Relaxed surfaces of Te2CuNaLiRb (P3m1)

Miller indices refer to the conventional cell with roughly a = 4.5 Å, c = 8.8 Å. A slab's termination, or an adsorbate's site, needn't be the most stable one. Unless it was free, the lattice is the bulk crystal's, which may come from another functional.

A (0001) slab (4 Cu, 4 Li, 4 Na, 4 Rb and 8 Te atoms), relaxed in r2SCAN+rVV10 with the first 10 atoms held:
24
Lattice="4.5579 0 0 0 7.8946 0 0 0 32.4973" pbc="T T F"
Li 2.279 1.316 13.241
Li 0 5.263 13.241
Te 0 2.632 13.811
Te 2.279 6.579 13.811
Rb 0 0 16.249
Rb 2.279 3.947 16.249
Te 2.279 1.316 18.63
Te 0 5.263 18.63
Cu 0 2.632 19.23
Cu 2.279 6.579 19.23
Rb 0 0.064 8.032
Te 0 5.221 10.127
Te 2.279 1.358 10.225
Cu 2.279 6.581 10.54
Cu 0 2.627 10.927
Na 2.279 4.025 11.97
Na 0 7.82 11.997
Na 0 0.118 20.546
Na 2.279 3.836 20.495
Li 0 5.29 21.572
Te 2.279 6.571 22.154
Li 2.279 1.261 22.48
Te 0 2.68 22.485
Rb 2.279 4.265 24.607
